Relaxed structures from a DFT study of an adlayer of atomic H on Al-terminated Al3Ta(110)

They can include metastable forms and reference structures, such as a clean host or a free molecule. Learned potentials proposed many of the starting structures, and made any amorphous part.

A slab (Al66HTa18), relaxed in rev-vdW-DF2 with the first 48 atoms held:
85
Lattice="10.8783 0 0 -2.7196 12.8247 0 0 0 25" pbc="T T F"
Al 1.36 2.138 6
Al 4.079 2.138 6
Al 6.799 2.138 6
Al 9.518 2.138 6
Al -1.36 6.412 6
Al 1.36 6.412 6
Al 4.079 6.412 6
Al 6.799 6.412 6
Al -1.36 10.687 6
Al 1.36 10.687 6
Al 4.079 10.687 6
Al 6.799 10.687 6
Al 0 0 7.36
Ta 2.72 0 7.36
Al 5.439 0 7.36
Ta 8.159 0 7.36
Ta 0 4.275 7.36
Al 2.72 4.275 7.36
Ta 5.439 4.275 7.36
Al 8.159 4.275 7.36
Al 0 8.55 7.36
Ta 2.72 8.55 7.36
Al 5.439 8.55 7.36
Ta 8.159 8.55 7.36
Al 1.36 2.138 8.72
Al 4.079 2.138 8.72
Al 6.799 2.138 8.72
Al 9.518 2.138 8.72
Al -1.36 6.412 8.72
Al 1.36 6.412 8.72
Al 4.079 6.412 8.72
Al 6.799 6.412 8.72
Al -1.36 10.687 8.72
Al 1.36 10.687 8.72
Al 4.079 10.687 8.72
Al 6.799 10.687 8.72
Ta 0 0 10.079
Al 2.72 0 10.079
Ta 5.439 0 10.079
Al 8.159 0 10.079
Al 0 4.275 10.079
Ta 2.72 4.275 10.079
Al 5.439 4.275 10.079
Ta 8.159 4.275 10.079
Ta 0 8.55 10.079
Al 2.72 8.55 10.079
Ta 5.439 8.55 10.079
Al 8.159 8.55 10.079
Al 1.361 2.137 11.412
Al 4.078 2.138 11.414
Al 6.795 2.137 11.41
Al 9.521 2.136 11.411
Al 1.355 6.412 11.423
Al 4.084 6.411 11.422
Al 6.807 6.406 11.427
Al 9.51 6.407 11.427
Al -1.359 10.685 11.411
Al 1.36 10.687 11.411
Al 4.079 10.688 11.412
Al 6.798 10.687 11.412
Ta 8.157 8.561 12.747
Ta 2.722 0.001 12.79
Ta 8.155 0.012 12.798
Ta -0.001 4.277 12.784
Ta 5.439 4.277 12.784
Ta 2.721 8.557 12.793
Al 8.159 4.252 12.916
Al 0.002 -0.001 13.003
Al 5.436 0.003 13.001
Al 2.719 4.279 13.013
Al -0.009 8.545 13.016
Al 5.447 8.549 13.018
Al 1.36 2.142 14.049
Al 4.075 2.142 14.05
Al -1.371 10.68 14.048
Al 1.355 10.687 14.048
Al 4.085 10.692 14.05
Al 6.793 2.144 14.056
Al 9.526 2.144 14.055
Al 1.365 6.406 14.068
Al 4.075 6.406 14.068
Al 6.819 6.401 14.118
Al 9.5 6.4 14.119
Al 6.809 10.684 14.052
H 8.161 6 15.264

A slab (Al66HTa18), relaxed in rev-vdW-DF2 with the first 48 atoms held:
85
Lattice="10.8783 0 0 -2.7196 12.8247 0 0 0 25" pbc="T T F"
Al 1.36 2.138 6
Al 4.079 2.138 6
Al 6.799 2.138 6
Al 9.518 2.138 6
Al -1.36 6.412 6
Al 1.36 6.412 6
Al 4.079 6.412 6
Al 6.799 6.412 6
Al -1.36 10.687 6
Al 1.36 10.687 6
Al 4.079 10.687 6
Al 6.799 10.687 6
Al 0 0 7.36
Ta 2.72 0 7.36
Al 5.439 0 7.36
Ta 8.159 0 7.36
Ta 0 4.275 7.36
Al 2.72 4.275 7.36
Ta 5.439 4.275 7.36
Al 8.159 4.275 7.36
Al 0 8.55 7.36
Ta 2.72 8.55 7.36
Al 5.439 8.55 7.36
Ta 8.159 8.55 7.36
Al 1.36 2.138 8.72
Al 4.079 2.138 8.72
Al 6.799 2.138 8.72
Al 9.518 2.138 8.72
Al -1.36 6.412 8.72
Al 1.36 6.412 8.72
Al 4.079 6.412 8.72
Al 6.799 6.412 8.72
Al -1.36 10.687 8.72
Al 1.36 10.687 8.72
Al 4.079 10.687 8.72
Al 6.799 10.687 8.72
Ta 0 0 10.079
Al 2.72 0 10.079
Ta 5.439 0 10.079
Al 8.159 0 10.079
Al 0 4.275 10.079
Ta 2.72 4.275 10.079
Al 5.439 4.275 10.079
Ta 8.159 4.275 10.079
Ta 0 8.55 10.079
Al 2.72 8.55 10.079
Ta 5.439 8.55 10.079
Al 8.159 8.55 10.079
Al 1.36 2.14 11.411
Al 4.082 2.14 11.418
Al 6.805 2.143 11.405
Al 9.52 2.138 11.413
Al 1.356 6.416 11.411
Al 4.083 6.413 11.411
Al 6.801 6.414 11.414
Al 9.515 6.412 11.412
Al -1.359 10.688 11.411
Al 1.36 10.679 11.412
Al 4.089 10.675 11.409
Al 6.804 10.69 11.413
Ta 2.756 0.008 12.82
Ta 8.166 0.001 12.79
Ta -0.012 4.282 12.782
Ta 5.44 4.269 12.791
Ta 2.723 8.539 12.784
Ta 8.16 8.555 12.787
Al 2.77 12.76 12.899
Al 0.013 0.011 13.019
Al 2.693 4.327 12.973
Al 8.157 4.274 13.016
Al -0.003 8.538 12.997
Al 5.443 8.546 13.011
Al 6.801 2.129 14.04
Al -1.354 10.681 14.049
Al 9.513 2.143 14.052
Al 1.333 2.186 14.053
Al 4.031 2.263 14.077
Al 1.352 6.419 14.056
Al 4.082 6.413 14.058
Al 6.798 6.411 14.052
Al 9.51 6.417 14.053
Al 1.37 10.637 14.05
Al 4.08 10.678 14.056
Al 6.805 10.687 14.052
H 4.046 0.426 14.179

A slab (Al66HTa18), relaxed in rev-vdW-DF2 with the first 48 atoms held:
85
Lattice="10.8783 0 0 -2.7196 12.8247 0 0 0 25" pbc="T T F"
Al 1.36 2.138 6
Al 4.079 2.138 6
Al 6.799 2.138 6
Al 9.518 2.138 6
Al -1.36 6.412 6
Al 1.36 6.412 6
Al 4.079 6.412 6
Al 6.799 6.412 6
Al -1.36 10.687 6
Al 1.36 10.687 6
Al 4.079 10.687 6
Al 6.799 10.687 6
Al 0 0 7.36
Ta 2.72 0 7.36
Al 5.439 0 7.36
Ta 8.159 0 7.36
Ta 0 4.275 7.36
Al 2.72 4.275 7.36
Ta 5.439 4.275 7.36
Al 8.159 4.275 7.36
Al 0 8.55 7.36
Ta 2.72 8.55 7.36
Al 5.439 8.55 7.36
Ta 8.159 8.55 7.36
Al 1.36 2.138 8.72
Al 4.079 2.138 8.72
Al 6.799 2.138 8.72
Al 9.518 2.138 8.72
Al -1.36 6.412 8.72
Al 1.36 6.412 8.72
Al 4.079 6.412 8.72
Al 6.799 6.412 8.72
Al -1.36 10.687 8.72
Al 1.36 10.687 8.72
Al 4.079 10.687 8.72
Al 6.799 10.687 8.72
Ta 0 0 10.079
Al 2.72 0 10.079
Ta 5.439 0 10.079
Al 8.159 0 10.079
Al 0 4.275 10.079
Ta 2.72 4.275 10.079
Al 5.439 4.275 10.079
Ta 8.159 4.275 10.079
Ta 0 8.55 10.079
Al 2.72 8.55 10.079
Ta 5.439 8.55 10.079
Al 8.159 8.55 10.079
Al 1.36 2.132 11.412
Al 4.082 2.139 11.414
Al 6.801 2.141 11.41
Al 9.522 2.135 11.414
Al -1.359 6.418 11.412
Al 1.356 6.414 11.414
Al 4.077 6.409 11.41
Al 6.796 6.411 11.414
Al 1.358 10.692 11.397
Al 4.079 10.687 11.409
Al 6.801 10.682 11.396
Al -1.36 10.687 11.482
Ta 2.74 -0.001 12.768
Ta 0 4.275 12.796
Ta 5.439 4.275 12.788
Ta 2.713 8.551 12.787
Ta 8.139 8.55 12.768
Ta 5.447 12.823 12.787
Al 5.45 0.01 12.989
Al 2.719 4.272 13.003
Al 8.159 4.278 13.003
Al 5.428 8.539 12.99
Al -0.023 8.598 13.026
Al -2.696 12.777 13.024
Al 4.079 2.126 14.049
Al 9.525 2.131 14.048
Al 1.354 6.418 14.048
Al 1.373 10.717 14.023
Al 4.08 10.687 14.046
Al 6.788 10.658 14.022
Al 1.37 2.123 14.051
Al 6.802 2.137 14.052
Al 4.077 6.413 14.052
Al 6.8 6.424 14.05
Al 9.508 6.426 14.051
Al -1.359 10.688 14.338
H -1.36 10.69 15.956

A slab (Al66HTa18), relaxed in rev-vdW-DF2 with the first 48 atoms held:
85
Lattice="10.8783 0 0 -2.7196 12.8247 0 0 0 25" pbc="T T F"
Al 1.36 2.138 6
Al 4.079 2.138 6
Al 6.799 2.138 6
Al 9.518 2.138 6
Al -1.36 6.412 6
Al 1.36 6.412 6
Al 4.079 6.412 6
Al 6.799 6.412 6
Al -1.36 10.687 6
Al 1.36 10.687 6
Al 4.079 10.687 6
Al 6.799 10.687 6
Al 0 0 7.36
Ta 2.72 0 7.36
Al 5.439 0 7.36
Ta 8.159 0 7.36
Ta 0 4.275 7.36
Al 2.72 4.275 7.36
Ta 5.439 4.275 7.36
Al 8.159 4.275 7.36
Al 0 8.55 7.36
Ta 2.72 8.55 7.36
Al 5.439 8.55 7.36
Ta 8.159 8.55 7.36
Al 1.36 2.138 8.72
Al 4.079 2.138 8.72
Al 6.799 2.138 8.72
Al 9.518 2.138 8.72
Al -1.36 6.412 8.72
Al 1.36 6.412 8.72
Al 4.079 6.412 8.72
Al 6.799 6.412 8.72
Al -1.36 10.687 8.72
Al 1.36 10.687 8.72
Al 4.079 10.687 8.72
Al 6.799 10.687 8.72
Ta 0 0 10.079
Al 2.72 0 10.079
Ta 5.439 0 10.079
Al 8.159 0 10.079
Al 0 4.275 10.079
Ta 2.72 4.275 10.079
Al 5.439 4.275 10.079
Ta 8.159 4.275 10.079
Ta 0 8.55 10.079
Al 2.72 8.55 10.079
Ta 5.439 8.55 10.079
Al 8.159 8.55 10.079
Al 1.36 2.135 11.411
Al 4.079 2.136 11.413
Al 6.797 2.136 11.412
Al 9.52 2.135 11.411
Al -1.356 6.412 11.394
Al 1.356 6.413 11.394
Al 4.079 6.412 11.416
Al 6.8 6.413 11.416
Al -1.36 10.691 11.413
Al 1.361 10.691 11.412
Al 4.08 10.688 11.411
Al 6.798 10.687 11.411
Ta 2.72 0.005 12.784
Ta 8.163 0 12.787
Ta 0.001 4.285 12.826
Ta 5.441 4.266 12.781
Ta 2.727 8.564 12.789
Ta 8.156 8.562 12.788
Al 2.736 4.257 12.989
Al 8.146 4.255 12.991
Al 0.002 8.552 13.025
Al 5.442 8.552 13.015
Al -2.716 12.823 13.006
Al 2.72 12.822 13
Al 9.515 2.126 14.05
Al 1.439 6.445 13.994
Al 9.446 6.444 13.996
Al 4.085 10.693 14.05
Al 1.369 2.128 14.052
Al 4.085 2.132 14.053
Al 6.801 2.13 14.053
Al 4.106 6.402 14.054
Al 6.778 6.402 14.054
Al -1.349 10.694 14.053
Al 1.356 10.692 14.054
Al 6.801 10.695 14.051
H 0.004 5.218 14.528

A slab (Al66HTa18), relaxed in rev-vdW-DF2 with the first 48 atoms held:
85
Lattice="10.8783 0 0 -2.7196 12.8247 0 0 0 25" pbc="T T F"
Al 1.36 2.138 6
Al 4.079 2.138 6
Al 6.799 2.138 6
Al 9.518 2.138 6
Al -1.36 6.412 6
Al 1.36 6.412 6
Al 4.079 6.412 6
Al 6.799 6.412 6
Al -1.36 10.687 6
Al 1.36 10.687 6
Al 4.079 10.687 6
Al 6.799 10.687 6
Al 0 0 7.36
Ta 2.72 0 7.36
Al 5.439 0 7.36
Ta 8.159 0 7.36
Ta 0 4.275 7.36
Al 2.72 4.275 7.36
Ta 5.439 4.275 7.36
Al 8.159 4.275 7.36
Al 0 8.55 7.36
Ta 2.72 8.55 7.36
Al 5.439 8.55 7.36
Ta 8.159 8.55 7.36
Al 1.36 2.138 8.72
Al 4.079 2.138 8.72
Al 6.799 2.138 8.72
Al 9.518 2.138 8.72
Al -1.36 6.412 8.72
Al 1.36 6.412 8.72
Al 4.079 6.412 8.72
Al 6.799 6.412 8.72
Al -1.36 10.687 8.72
Al 1.36 10.687 8.72
Al 4.079 10.687 8.72
Al 6.799 10.687 8.72
Ta 0 0 10.079
Al 2.72 0 10.079
Ta 5.439 0 10.079
Al 8.159 0 10.079
Al 0 4.275 10.079
Ta 2.72 4.275 10.079
Al 5.439 4.275 10.079
Ta 8.159 4.275 10.079
Ta 0 8.55 10.079
Al 2.72 8.55 10.079
Ta 5.439 8.55 10.079
Al 8.159 8.55 10.079
Al 1.361 2.141 11.412
Al 4.08 2.138 11.411
Al 6.798 2.138 11.411
Al 9.518 2.14 11.413
Al -1.359 6.409 11.411
Al 1.36 6.411 11.413
Al 4.078 6.411 11.413
Al 6.8 6.41 11.411
Al -1.364 10.688 11.394
Al 1.359 10.688 11.416
Al 4.081 10.688 11.416
Al 6.802 10.688 11.394
Ta 2.725 0.015 12.789
Ta 8.154 0.012 12.787
Ta -0.002 4.28 12.784
Ta 5.441 4.275 12.787
Ta 2.719 8.542 12.781
Ta 8.158 8.561 12.827
Al 0 0.001 13.028
Al 5.439 0.002 13.015
Al 2.718 4.273 13.001
Al 8.16 4.273 13.006
Al 0.015 8.532 12.989
Al 5.424 8.53 12.991
Al 4.082 2.143 14.05
Al 6.792 6.401 14.05
Al -1.285 10.72 13.996
Al 6.725 10.719 13.997
Al 1.352 2.142 14.053
Al 6.797 2.145 14.051
Al 9.526 2.144 14.053
Al -1.353 6.403 14.052
Al 1.361 6.407 14.053
Al 4.077 6.405 14.053
Al 1.383 10.677 14.054
Al 4.056 10.677 14.053
H 8.161 9.49 14.528

A slab (Al66H6Ta18), relaxed in rev-vdW-DF2 with the first 48 atoms held:
90
Lattice="10.8783 0 0 -2.7196 12.8247 0 0 0 25" pbc="T T F"
Al 1.36 2.138 6
Al 4.079 2.138 6
Al 6.799 2.138 6
Al 9.518 2.138 6
Al -1.36 6.412 6
Al 1.36 6.412 6
Al 4.079 6.412 6
Al 6.799 6.412 6
Al -1.36 10.687 6
Al 1.36 10.687 6
Al 4.079 10.687 6
Al 6.799 10.687 6
Al 0 0 7.36
Ta 2.72 0 7.36
Al 5.439 0 7.36
Ta 8.159 0 7.36
Ta 0 4.275 7.36
Al 2.72 4.275 7.36
Ta 5.439 4.275 7.36
Al 8.159 4.275 7.36
Al 0 8.55 7.36
Ta 2.72 8.55 7.36
Al 5.439 8.55 7.36
Ta 8.159 8.55 7.36
Al 1.36 2.138 8.72
Al 4.079 2.138 8.72
Al 6.799 2.138 8.72
Al 9.518 2.138 8.72
Al -1.36 6.412 8.72
Al 1.36 6.412 8.72
Al 4.079 6.412 8.72
Al 6.799 6.412 8.72
Al -1.36 10.687 8.72
Al 1.36 10.687 8.72
Al 4.079 10.687 8.72
Al 6.799 10.687 8.72
Ta 0 0 10.079
Al 2.72 0 10.079
Ta 5.439 0 10.079
Al 8.159 0 10.079
Al 0 4.275 10.079
Ta 2.72 4.275 10.079
Al 5.439 4.275 10.079
Ta 8.159 4.275 10.079
Ta 0 8.55 10.079
Al 2.72 8.55 10.079
Ta 5.439 8.55 10.079
Al 8.159 8.55 10.079
Al 1.357 2.125 11.409
Al 4.081 2.133 11.409
Al 6.796 2.133 11.408
Al 9.522 2.125 11.408
Al -1.369 10.698 11.406
Al 1.37 10.7 11.403
Al 4.086 10.688 11.41
Al 6.792 10.685 11.412
Al -1.352 6.416 11.469
Al 1.353 6.417 11.469
Al 4.072 6.403 11.453
Al 6.807 6.401 11.454
Ta 5.437 4.247 12.747
Ta 2.716 0.004 12.8
Ta 8.162 0.006 12.797
Ta -0.001 4.283 12.81
Ta 8.168 8.55 12.811
Al 0 8.644 12.85
Ta 2.714 8.554 12.811
Al 2.733 4.216 12.897
Al 8.144 4.215 12.892
Al -0.001 0.004 13.017
Al 5.44 0.009 13.02
Al 5.441 8.527 13.094
Al 4.082 10.701 14.048
Al 1.356 2.126 14.057
Al 4.09 2.138 14.058
Al 6.786 2.137 14.058
Al 9.522 2.125 14.056
Al -1.36 10.713 14.056
Al 1.361 10.71 14.055
Al 6.798 10.703 14.05
Al 4.116 6.306 14.152
Al 6.762 6.306 14.151
Al 1.386 6.43 14.18
Al 9.498 6.434 14.178
H -0.021 4.912 14.531
H 2.387 8.013 14.529
H 8.494 8.018 14.532
H 8.133 5.917 15.248
H 0.006 6.999 15.186
H 2.75 5.924 15.258

A slab (Al66H6Ta18), relaxed in rev-vdW-DF2 with the first 48 atoms held:
90
Lattice="10.8783 0 0 -2.7196 12.8247 0 0 0 25" pbc="T T F"
Al 1.36 2.138 6
Al 4.079 2.138 6
Al 6.799 2.138 6
Al 9.518 2.138 6
Al -1.36 6.412 6
Al 1.36 6.412 6
Al 4.079 6.412 6
Al 6.799 6.412 6
Al -1.36 10.687 6
Al 1.36 10.687 6
Al 4.079 10.687 6
Al 6.799 10.687 6
Al 0 0 7.36
Ta 2.72 0 7.36
Al 5.439 0 7.36
Ta 8.159 0 7.36
Ta 0 4.275 7.36
Al 2.72 4.275 7.36
Ta 5.439 4.275 7.36
Al 8.159 4.275 7.36
Al 0 8.55 7.36
Ta 2.72 8.55 7.36
Al 5.439 8.55 7.36
Ta 8.159 8.55 7.36
Al 1.36 2.138 8.72
Al 4.079 2.138 8.72
Al 6.799 2.138 8.72
Al 9.518 2.138 8.72
Al -1.36 6.412 8.72
Al 1.36 6.412 8.72
Al 4.079 6.412 8.72
Al 6.799 6.412 8.72
Al -1.36 10.687 8.72
Al 1.36 10.687 8.72
Al 4.079 10.687 8.72
Al 6.799 10.687 8.72
Ta 0 0 10.079
Al 2.72 0 10.079
Ta 5.439 0 10.079
Al 8.159 0 10.079
Al 0 4.275 10.079
Ta 2.72 4.275 10.079
Al 5.439 4.275 10.079
Ta 8.159 4.275 10.079
Ta 0 8.55 10.079
Al 2.72 8.55 10.079
Ta 5.439 8.55 10.079
Al 8.159 8.55 10.079
Al 1.361 2.14 11.439
Al 4.078 2.137 11.431
Al 1.37 6.423 11.416
Al 4.085 6.418 11.427
Al 6.789 6.419 11.43
Al 9.512 6.422 11.418
Al -1.357 10.685 11.411
Al 1.358 10.693 11.414
Al 4.075 10.684 11.402
Al 6.793 10.676 11.398
Al 6.789 2.127 11.453
Al 9.527 2.119 11.476
Ta 2.717 0.002 12.774
Ta 0.019 4.292 12.797
Ta 5.429 4.287 12.758
Ta 2.721 8.563 12.791
Ta 8.159 8.558 12.787
Ta 5.445 12.782 12.825
Al 5.439 8.569 12.905
Al -2.704 12.767 12.885
Al 2.717 12.82 12.932
Al 2.73 4.291 13.021
Al 0.001 8.563 13.017
Al 8.16 4.287 13.052
Al 4.057 10.67 14.046
Al 6.822 10.66 14.042
Al 1.312 2.088 14.114
Al 4.053 2.107 14.118
Al -1.365 6.439 14.061
Al 1.365 6.443 14.058
Al 4.098 6.446 14.118
Al 6.78 6.443 14.113
Al -1.346 10.69 14.06
Al 1.346 10.694 14.057
Al 9.424 2.105 14.184
Al 6.725 2.23 14.156
H 0.068 3.643 14.5
H 8.508 0.467 14.559
H 5.554 4.135 14.562
H -0.131 1.629 15.23
H 5.44 1.785 15.292
H 5.441 6.78 15.282

A slab (Al66H6Ta18), relaxed in rev-vdW-DF2 with the first 48 atoms held:
90
Lattice="10.8783 0 0 -2.7196 12.8247 0 0 0 25" pbc="T T F"
Al 1.36 2.138 6
Al 4.079 2.138 6
Al 6.799 2.138 6
Al 9.518 2.138 6
Al -1.36 6.412 6
Al 1.36 6.412 6
Al 4.079 6.412 6
Al 6.799 6.412 6
Al -1.36 10.687 6
Al 1.36 10.687 6
Al 4.079 10.687 6
Al 6.799 10.687 6
Al 0 0 7.36
Ta 2.72 0 7.36
Al 5.439 0 7.36
Ta 8.159 0 7.36
Ta 0 4.275 7.36
Al 2.72 4.275 7.36
Ta 5.439 4.275 7.36
Al 8.159 4.275 7.36
Al 0 8.55 7.36
Ta 2.72 8.55 7.36
Al 5.439 8.55 7.36
Ta 8.159 8.55 7.36
Al 1.36 2.138 8.72
Al 4.079 2.138 8.72
Al 6.799 2.138 8.72
Al 9.518 2.138 8.72
Al -1.36 6.412 8.72
Al 1.36 6.412 8.72
Al 4.079 6.412 8.72
Al 6.799 6.412 8.72
Al -1.36 10.687 8.72
Al 1.36 10.687 8.72
Al 4.079 10.687 8.72
Al 6.799 10.687 8.72
Ta 0 0 10.079
Al 2.72 0 10.079
Ta 5.439 0 10.079
Al 8.159 0 10.079
Al 0 4.275 10.079
Ta 2.72 4.275 10.079
Al 5.439 4.275 10.079
Ta 8.159 4.275 10.079
Ta 0 8.55 10.079
Al 2.72 8.55 10.079
Ta 5.439 8.55 10.079
Al 8.159 8.55 10.079
Al 1.358 2.145 11.408
Al 4.08 2.134 11.397
Al 6.799 2.132 11.399
Al 9.518 2.144 11.409
Al 1.367 6.411 11.418
Al 4.084 6.411 11.438
Al 6.793 6.412 11.44
Al 9.509 6.413 11.42
Al -1.357 10.68 11.449
Al 1.356 10.677 11.45
Al 4.077 10.681 11.447
Al 6.803 10.687 11.445
Ta 2.714 8.539 12.74
Ta 8.154 8.551 12.75
Ta 2.721 0 12.81
Ta -0.002 4.286 12.8
Ta 5.44 4.271 12.807
Al 5.434 8.546 12.833
Ta 5.444 12.82 12.814
Al -0.003 8.513 12.902
Al 0.003 0.005 12.988
Al 2.712 4.29 13.023
Al 8.166 4.288 13.017
Al 2.722 12.8 13.047
Al 4.078 2.137 14.027
Al 6.804 2.137 14.032
Al 1.355 2.152 14.047
Al 9.525 2.153 14.047
Al 1.363 6.431 14.07
Al 9.507 6.43 14.073
Al 4.07 6.487 14.136
Al 6.8 6.485 14.137
Al -1.365 10.619 14.147
Al 1.363 10.599 14.148
Al 4.058 10.586 14.155
Al 6.79 10.615 14.15
H 5.454 4.913 14.506
H -0.082 12.202 14.512
H 5.581 12.204 14.518
H 5.432 6.922 15.245
H 0.007 10.196 15.267
H 5.409 10.185 15.268

A slab (Al66H6Ta18), relaxed in rev-vdW-DF2 with the first 48 atoms held:
90
Lattice="10.8783 0 0 -2.7196 12.8247 0 0 0 25" pbc="T T F"
Al 1.36 2.138 6
Al 4.079 2.138 6
Al 6.799 2.138 6
Al 9.518 2.138 6
Al -1.36 6.412 6
Al 1.36 6.412 6
Al 4.079 6.412 6
Al 6.799 6.412 6
Al -1.36 10.687 6
Al 1.36 10.687 6
Al 4.079 10.687 6
Al 6.799 10.687 6
Al 0 0 7.36
Ta 2.72 0 7.36
Al 5.439 0 7.36
Ta 8.159 0 7.36
Ta 0 4.275 7.36
Al 2.72 4.275 7.36
Ta 5.439 4.275 7.36
Al 8.159 4.275 7.36
Al 0 8.55 7.36
Ta 2.72 8.55 7.36
Al 5.439 8.55 7.36
Ta 8.159 8.55 7.36
Al 1.36 2.138 8.72
Al 4.079 2.138 8.72
Al 6.799 2.138 8.72
Al 9.518 2.138 8.72
Al -1.36 6.412 8.72
Al 1.36 6.412 8.72
Al 4.079 6.412 8.72
Al 6.799 6.412 8.72
Al -1.36 10.687 8.72
Al 1.36 10.687 8.72
Al 4.079 10.687 8.72
Al 6.799 10.687 8.72
Ta 0 0 10.079
Al 2.72 0 10.079
Ta 5.439 0 10.079
Al 8.159 0 10.079
Al 0 4.275 10.079
Ta 2.72 4.275 10.079
Al 5.439 4.275 10.079
Ta 8.159 4.275 10.079
Ta 0 8.55 10.079
Al 2.72 8.55 10.079
Ta 5.439 8.55 10.079
Al 8.159 8.55 10.079
Al 1.354 2.122 11.403
Al 4.082 2.129 11.408
Al 6.803 2.138 11.413
Al 9.517 2.129 11.41
Al 4.074 6.407 11.444
Al -1.369 10.697 11.409
Al 1.367 10.699 11.406
Al 4.083 10.688 11.408
Al 6.795 10.684 11.41
Al -1.344 6.423 11.473
Al 1.369 6.403 11.471
Al 6.785 6.42 11.455
Ta 5.434 4.258 12.732
Ta 2.719 0.008 12.798
Ta 0.022 4.261 12.804
Ta 2.713 8.538 12.816
Ta 8.166 8.567 12.82
Ta 5.444 12.811 12.796
Al 2.742 4.196 12.88
Al -0.001 8.636 12.862
Al 5.442 0.004 13.014
Al 5.446 8.559 12.953
Al -2.719 12.821 13.006
Al 8.152 4.266 13.066
Al 1.367 2.117 14.049
Al 9.512 2.117 14.046
Al 4.105 2.142 14.062
Al 6.786 2.139 14.051
Al -1.352 10.719 14.056
Al 1.358 10.703 14.059
Al 4.068 10.692 14.055
Al 6.795 10.708 14.06
Al 4.109 6.311 14.17
Al 6.74 6.32 14.178
Al 1.329 6.411 14.175
Al 9.427 6.463 14.174
H 0.232 4.872 14.52
H 2.497 7.948 14.534
H 8.615 8.171 14.557
H 2.693 5.854 15.21
H -0.097 6.947 15.207
H 5.456 6.82 15.329

A slab (Al66H9Ta18), relaxed in rev-vdW-DF2 with the first 48 atoms held:
93
Lattice="10.8783 0 0 -2.7196 12.8247 0 0 0 25" pbc="T T F"
Al 1.36 2.138 6
Al 4.079 2.138 6
Al 6.799 2.138 6
Al 9.518 2.138 6
Al -1.36 6.412 6
Al 1.36 6.412 6
Al 4.079 6.412 6
Al 6.799 6.412 6
Al -1.36 10.687 6
Al 1.36 10.687 6
Al 4.079 10.687 6
Al 6.799 10.687 6
Al 0 0 7.36
Ta 2.72 0 7.36
Al 5.439 0 7.36
Ta 8.159 0 7.36
Ta 0 4.275 7.36
Al 2.72 4.275 7.36
Ta 5.439 4.275 7.36
Al 8.159 4.275 7.36
Al 0 8.55 7.36
Ta 2.72 8.55 7.36
Al 5.439 8.55 7.36
Ta 8.159 8.55 7.36
Al 1.36 2.138 8.72
Al 4.079 2.138 8.72
Al 6.799 2.138 8.72
Al 9.518 2.138 8.72
Al -1.36 6.412 8.72
Al 1.36 6.412 8.72
Al 4.079 6.412 8.72
Al 6.799 6.412 8.72
Al -1.36 10.687 8.72
Al 1.36 10.687 8.72
Al 4.079 10.687 8.72
Al 6.799 10.687 8.72
Ta 0 0 10.079
Al 2.72 0 10.079
Ta 5.439 0 10.079
Al 8.159 0 10.079
Al 0 4.275 10.079
Ta 2.72 4.275 10.079
Al 5.439 4.275 10.079
Ta 8.159 4.275 10.079
Ta 0 8.55 10.079
Al 2.72 8.55 10.079
Ta 5.439 8.55 10.079
Al 8.159 8.55 10.079
Al 1.358 2.133 11.449
Al 4.085 2.136 11.444
Al 1.366 6.408 11.434
Al 4.086 6.409 11.434
Al 9.509 6.422 11.435
Al -1.352 10.69 11.404
Al 1.36 10.685 11.414
Al 4.076 10.68 11.407
Al 6.798 10.684 11.397
Al 6.806 2.132 11.459
Al 9.517 2.13 11.473
Al 6.79 6.429 11.457
Ta 8.169 -0.001 12.83
Ta -0.006 4.261 12.807
Ta 5.458 4.282 12.782
Al 8.167 4.305 12.774
Ta 2.717 8.56 12.79
Ta 8.139 8.557 12.823
Ta 0.009 12.805 12.759
Al 5.415 8.589 12.889
Al -2.692 12.77 12.886
Al 2.716 12.797 12.923
Al -0.002 8.552 13.05
Al 2.727 4.265 13.121
Al 6.797 10.688 14.049
Al 1.393 2.037 14.144
Al 4.064 2.078 14.147
Al -1.329 6.356 14.13
Al 1.377 6.431 14.09
Al 4.09 6.455 14.126
Al -1.343 10.699 14.053
Al 1.355 10.69 14.062
Al 4.07 10.68 14.066
Al 9.531 2.166 14.197
Al 6.74 2.255 14.181
Al 6.785 6.346 14.19
H 8.335 0.667 14.53
H -0.393 3.797 14.538
H 7.855 7.925 14.516
H 5.813 4.215 14.577
H 8.133 2.752 15.194
H 8.218 5.86 15.219
H 0.021 1.654 15.255
H 5.412 1.764 15.304
H 5.459 6.819 15.29
